Relaxed surfaces of BHf4N2 (R-3m)

Miller indices refer to the conventional cell with roughly a = 3.3 Å, c = 31.8 Å. A slab's termination, or an adsorbate's site, needn't be the most stable one. Unless it was free, the lattice is the bulk crystal's, which may come from another functional.

A (10-17) slab (4 B, 16 Hf and 8 N atoms), relaxed in r2SCAN:
28
Lattice="3.2813 0 0 -1.6407 12.4121 0 0 0 22.7872" pbc="T T F"
B 1.641 3.309 7.583
Hf 1.641 10.958 7.668
N 0 12.387 7.661
Hf 0 1.63 7.823
Hf 0 5.011 7.911
N 1.641 6.693 7.973
Hf 0 8.135 8.194
N 0 1.536 9.996
Hf 0 12.359 9.969
Hf 1.641 3.19 10.125
B 0 4.823 10.158
Hf 1.641 6.468 10.31
N 0 8.137 10.383
Hf 1.641 9.728 10.478
Hf 0 1.434 12.309
N 1.641 3.025 12.404
Hf 0 4.694 12.477
B 1.641 6.338 12.629
Hf 0 7.972 12.662
N 1.641 9.626 12.792
Hf 0 11.215 12.818
Hf 1.641 3.027 14.593
N 0 4.469 14.814
Hf 1.641 6.151 14.876
Hf 1.641 9.532 14.964
Hf 0 0.204 15.119
N 0 11.187 15.126
B 0 7.853 15.204

A (10-17) slab with H added as an adsorbate (8 B, 1 H, 32 Hf and 16 N atoms), relaxed in r2SCAN with the first 28 atoms held:
57
Lattice="6.5626 0 0 -1.6407 12.4121 0 0 0 22.7872" pbc="T T F"
B 1.641 3.309 6.333
B 4.922 3.309 6.333
Hf 1.641 10.958 6.418
Hf 4.922 10.958 6.418
N 0 12.387 6.411
N 3.281 12.387 6.411
Hf 0 1.63 6.573
Hf 3.281 1.63 6.573
Hf 0 5.011 6.661
Hf 3.281 5.011 6.661
N 1.641 6.693 6.723
N 4.922 6.693 6.723
Hf 0 8.135 6.944
Hf 3.281 8.135 6.944
N 0 1.536 8.746
N 3.281 1.536 8.746
Hf 0 12.359 8.719
Hf 3.281 12.359 8.719
Hf 1.641 3.19 8.875
Hf 4.922 3.19 8.875
B 0 4.823 8.908
B 3.281 4.823 8.908
Hf 1.641 6.468 9.06
Hf 4.922 6.468 9.06
N 0 8.137 9.133
N 3.281 8.137 9.133
Hf 1.641 9.728 9.228
Hf 4.922 9.728 9.228
Hf -0.001 1.432 11.055
Hf 3.282 1.432 11.056
N 1.64 3.025 11.156
N 4.921 3.033 11.172
Hf 0.001 4.696 11.226
Hf 3.281 4.697 11.226
B 1.64 6.341 11.379
B 4.922 6.335 11.382
Hf 0.001 7.974 11.411
Hf 3.282 7.973 11.412
N 1.641 9.629 11.543
N 4.92 9.628 11.543
Hf -0.003 11.219 11.57
Hf 3.279 11.218 11.568
Hf 1.64 3.03 13.331
Hf 4.921 2.986 13.349
N -0.006 4.462 13.556
N 3.288 4.461 13.556
Hf 4.922 6.148 13.627
Hf 1.64 6.158 13.624
Hf 1.639 9.534 13.712
Hf 4.921 9.534 13.711
Hf -0.003 0.21 13.865
Hf 3.284 0.211 13.866
B 3.281 7.851 13.949
N 0 11.186 13.864
N 3.282 11.17 13.861
B -0.001 7.85 13.95
H 4.922 1.368 14.605
